Relaxed point defects in TeSn2Br4I4Cd3 (P-3m1)

Each is one defect in a periodic cell, named by the atoms that it adds and removes. Nearby atoms may have rearranged, and its site needn't be the most stable one. Unless it was free, the lattice is the bulk crystal's, which may come from another functional.

One interstitial H atom (Br28Cd21HI28Sn14Te7, charge +1), loosely relaxed in r2SCAN+rVV10:
99
Lattice="-8.4742 -7.3389 0 -10.5927 3.6694 0 -2.1185 3.6694 -30.0328" pbc="T T T"
Te -10.576 -3.657 -30.004
Te -14.839 3.666 -29.961
Te -10.585 3.679 -29.956
Te -6.357 3.669 -29.985
Te -12.705 -0.01 -29.909
Sn -14.83 -1.22 -28.014
Sn -10.599 -1.199 -27.961
Sn -16.937 2.467 -27.984
Sn -12.709 2.47 -28.006
Sn -8.48 2.472 -28.004
Sn -4.245 2.467 -28.026
Sn -10.593 6.129 -27.977
Br -8.451 -2.45 -26.311
Br -12.723 -2.415 -26.339
Br -10.598 1.217 -26.325
Br -6.325 1.212 -26.338
Br -14.893 1.275 -26.342
Br -8.506 4.873 -26.324
Br -12.644 4.984 -26.336
I -14.831 -1.219 -23.15
I -12.716 2.453 -23.156
I -4.235 2.451 -23.153
I -19.062 -1.216 -23.143
I -10.592 -1.222 -23.147
I -6.357 -1.224 -23.141
I -8.47 2.451 -23.149
Cd -10.596 -3.671 -21.407
Cd -16.951 -0.002 -21.398
Cd -12.717 -0.002 -21.413
Cd -8.478 -0.001 -21.406
Cd -14.833 3.668 -21.41
Cd -10.596 3.669 -21.414
Cd -6.356 3.667 -21.409
I -16.953 -2.455 -19.69
I -12.719 -2.454 -19.693
I -8.483 -2.45 -19.687
I -14.834 1.217 -19.69
I -10.604 1.219 -19.698
I -6.359 1.217 -19.691
I -12.717 4.885 -19.694
Br -19.078 -1.221 -16.468
Br -14.839 -1.223 -16.469
Br -10.604 -1.222 -16.475
Br -6.361 -1.223 -16.47
Br -12.722 2.447 -16.475
Br -8.484 2.448 -16.478
Br -4.247 2.447 -16.471
Cd -10.606 -3.669 -15.037
Cd -16.957 0 -15.036
Cd -12.719 0.002 -15.038
Cd -8.486 0.005 -15.046
Cd -4.249 0.002 -15.034
Cd -10.606 3.667 -15.044
Cd -6.365 3.669 -15.038
Br -16.964 -2.454 -13.582
Br -12.72 -2.446 -13.578
Br -8.489 -2.436 -13.587
Br -14.836 1.223 -13.577
Br -10.605 1.224 -13.582
Br -6.376 1.228 -13.579
Br -2.135 1.216 -13.579
I -8.525 -4.816 -10.451
I -14.886 -1.279 -10.383
I -6.354 -1.238 -10.381
I -4.276 2.411 -10.355
I -10.641 -1.229 -10.319
I -12.716 2.402 -10.304
I -8.551 2.395 -10.315
Cd -10.638 3.84 -8.776
Cd -6.373 -3.697 -8.673
Cd -14.884 -3.731 -8.643
Cd -10.657 -3.698 -8.639
Cd -12.813 -0.085 -8.638
Cd -8.457 -0.087 -8.645
Cd -4.274 -0.032 -8.619
I -17.02 -2.498 -6.923
I -12.784 -2.513 -6.893
I -8.493 -2.522 -6.921
I -14.874 1.165 -6.885
I -6.401 1.162 -6.877
I -2.14 1.179 -6.903
I -10.64 1.159 -6.834
H -10.616 -0.073 -5.222
Br -10.578 -1.068 -3.988
Br -12.745 -4.901 -3.611
Br -8.48 -4.871 -3.616
Br -14.782 -1.269 -3.61
Br -6.376 -1.314 -3.599
Br -8.499 2.412 -3.624
Br -12.677 2.478 -3.602
Sn -16.947 -2.461 -1.968
Sn -10.588 -6.111 -1.906
Sn -12.729 -2.491 -1.871
Sn -8.441 -2.48 -1.856
Sn -4.214 -2.468 -1.924
Sn -6.358 1.189 -1.936
Sn -10.585 1.27 -1.839
Te -6.392 -3.656 -0.021
Te -14.792 -3.648 -0.037

One interstitial H atom (Br28Cd21HI28Sn14Te7, charge -1), loosely relaxed in r2SCAN+rVV10:
99
Lattice="-8.4742 -7.3389 0 -10.5927 3.6694 0 -2.1185 3.6694 -30.0328" pbc="T T T"
Te -12.693 -0.141 -30.015
Te -8.507 -0.054 -29.994
Te -14.734 3.737 -30.028
Te -10.609 3.713 -30.014
Te -6.302 3.675 -29.994
Sn -14.979 -1.176 -28.108
Sn -12.65 2.326 -28.122
Sn -8.475 2.459 -28.101
Sn -16.859 2.585 -28.1
Sn -3.929 2.649 -27.952
Sn -10.87 6.281 -27.982
Sn -10.587 -1.556 -27.886
H -10.631 -3.623 -27.484
Br -14.811 1.249 -26.357
Br -10.569 1.164 -26.382
Br -6.31 1.341 -26.382
Br -8.596 4.916 -26.402
Br -12.966 -2.287 -26.262
Br -18.807 1.348 -26.254
Br -12.675 4.638 -26.281
I -19.069 -1.217 -23.151
I -10.596 -1.229 -23.151
I -8.471 2.454 -23.169
I -4.231 2.451 -23.155
I -14.858 -1.212 -23.122
I -6.328 -1.207 -23.129
I -12.709 2.417 -23.13
Cd -8.472 0.003 -21.454
Cd -10.594 -3.676 -21.445
Cd -16.954 0.003 -21.418
Cd -12.717 -0.01 -21.424
Cd -14.822 3.666 -21.423
Cd -10.591 3.663 -21.448
Cd -6.362 3.664 -21.448
I -16.955 -2.459 -19.691
I -12.717 -2.46 -19.701
I -8.483 -2.452 -19.693
I -14.829 1.212 -19.67
I -10.592 1.209 -19.698
I -6.358 1.224 -19.693
I -12.712 4.885 -19.695
Br -19.067 -1.222 -16.46
Br -14.829 -1.226 -16.46
Br -10.592 -1.224 -16.459
Br -6.357 -1.222 -16.457
Br -12.709 2.446 -16.46
Br -8.473 2.445 -16.458
Br -4.236 2.445 -16.459
Cd -10.593 -3.67 -15.015
Cd -16.948 0 -15.018
Cd -12.711 -0.001 -15.019
Cd -8.475 0 -15.013
Cd -4.237 0 -15.016
Cd -10.592 3.669 -15.017
Cd -6.356 3.669 -15.016
Br -16.95 -2.446 -13.575
Br -12.712 -2.446 -13.575
Br -8.475 -2.447 -13.573
Br -14.829 1.223 -13.577
Br -10.593 1.223 -13.575
Br -6.357 1.225 -13.574
Br -2.119 1.222 -13.574
I -8.473 -4.886 -10.332
I -14.829 -1.218 -10.337
I -10.584 -1.213 -10.336
I -6.354 -1.211 -10.348
I -12.703 2.455 -10.331
I -8.473 2.459 -10.328
I -4.234 2.457 -10.336
Cd -14.831 -3.666 -8.582
Cd -10.591 -3.665 -8.58
Cd -6.355 -3.662 -8.591
Cd -12.713 0.003 -8.579
Cd -8.471 0.002 -8.592
Cd -4.239 0.004 -8.593
Cd -10.594 3.675 -8.572
I -12.713 -2.451 -6.885
I -16.948 -2.445 -6.866
I -8.466 -2.436 -6.887
I -14.844 1.232 -6.882
I -10.59 1.217 -6.871
I -6.358 1.212 -6.888
I -2.13 1.222 -6.862
Br -12.854 -4.802 -3.707
Br -8.514 -4.837 -3.722
Br -10.579 -1.398 -3.705
Br -14.679 -1.158 -3.693
Br -12.765 2.353 -3.716
Br -8.394 2.422 -3.724
Br -6.365 -1.23 -3.608
Sn -10.641 -6.136 -2.102
Sn -16.906 -2.429 -2.099
Sn -10.577 1.18 -2.081
Sn -4.249 -2.492 -1.855
Sn -8.486 -2.449 -1.882
Sn -6.317 1.226 -1.885
Sn -12.673 -2.45 -1.85
Te -10.594 3.674 -0.38
Te -14.928 -3.605 -0.002

One interstitial H atom (Br28Cd21HI28Sn14Te7, atomic moments summing to 0.5 μB), loosely relaxed in r2SCAN+rVV10:
99
Lattice="-8.4742 -7.3389 0 -10.5927 3.6694 0 -2.1185 3.6694 -30.0328" pbc="T T T"
Te -16.884 0.04 -30.002
Te -8.558 0.003 -30.015
Te -6.356 3.66 -29.966
Te -12.684 7.314 -29.991
Te -14.869 3.651 -29.94
Te -10.571 3.663 -29.925
Te -12.714 -0.084 -29.831
Sn -14.885 -1.225 -27.957
Sn -8.46 2.446 -27.994
Sn -17.015 2.483 -28.043
Sn -12.736 2.462 -27.966
Sn -4.226 2.463 -28.005
Sn -10.527 6.155 -28.043
Sn -10.565 -1.247 -27.939
Br -12.718 -2.454 -26.3
Br -8.467 -2.502 -26.259
Br -14.857 1.237 -26.312
Br -10.591 1.212 -26.3
Br -6.335 1.249 -26.298
Br -8.525 4.844 -26.268
Br -12.685 4.924 -26.327
I -19.067 -1.226 -23.129
I -14.83 -1.222 -23.138
I -10.594 -1.223 -23.137
I -6.355 -1.225 -23.135
I -8.472 2.445 -23.13
I -4.234 2.449 -23.139
I -12.715 2.452 -23.142
Cd -10.595 -3.673 -21.414
Cd -16.951 -0.004 -21.411
Cd -12.715 -0.001 -21.42
Cd -8.475 -0.004 -21.414
Cd -14.833 3.667 -21.417
Cd -10.596 3.666 -21.414
Cd -6.355 3.667 -21.416
I -16.951 -2.454 -19.682
I -12.716 -2.454 -19.687
I -8.482 -2.452 -19.682
I -14.836 1.215 -19.684
I -10.603 1.215 -19.687
I -6.36 1.217 -19.683
I -12.718 4.884 -19.684
Br -19.08 -1.223 -16.473
Br -14.84 -1.228 -16.474
Br -10.607 -1.226 -16.475
Br -6.368 -1.225 -16.475
Br -12.725 2.445 -16.475
Br -8.487 2.444 -16.476
Br -4.249 2.446 -16.473
Cd -10.608 -3.67 -15.033
Cd -16.961 -0.002 -15.039
Cd -12.724 -0.003 -15.036
Cd -8.489 -0.001 -15.041
Cd -4.251 -0.001 -15.034
Cd -10.609 3.666 -15.038
Cd -6.368 3.667 -15.033
Br -16.966 -2.451 -13.589
Br -12.726 -2.449 -13.581
Br -8.491 -2.442 -13.589
Br -14.846 1.218 -13.588
Br -10.609 1.22 -13.587
Br -6.371 1.221 -13.586
Br -2.135 1.219 -13.586
I -8.513 -4.832 -10.434
I -14.879 -1.249 -10.394
I -10.633 -1.231 -10.365
I -6.351 -1.236 -10.383
I -12.759 2.437 -10.388
I -8.497 2.437 -10.402
I -4.269 2.424 -10.361
Cd -10.631 3.784 -8.78
Cd -12.792 -0.032 -8.676
Cd -8.461 -0.037 -8.692
Cd -14.884 -3.708 -8.642
Cd -10.645 -3.686 -8.633
Cd -6.363 -3.69 -8.642
Cd -4.263 -0.016 -8.605
I -10.623 1.31 -7.039
I -16.997 -2.467 -6.922
I -12.784 -2.475 -6.933
I -8.484 -2.481 -6.949
I -14.849 1.197 -6.886
I -6.406 1.188 -6.895
I -2.137 1.211 -6.911
H -10.611 -0.186 -5.421
Br -10.603 -1.024 -4.188
Br -12.688 -4.915 -3.596
Br -8.486 -4.869 -3.581
Br -14.75 -1.251 -3.576
Br -6.437 -1.251 -3.564
Br -12.681 2.423 -3.576
Br -8.514 2.399 -3.598
Sn -10.577 -6.152 -1.905
Sn -4.285 -2.475 -1.917
Sn -16.905 -2.446 -1.939
Sn -6.346 1.21 -1.918
Sn -12.472 -2.447 -1.833
Sn -8.701 -2.426 -1.819
Sn -10.584 1.17 -1.783
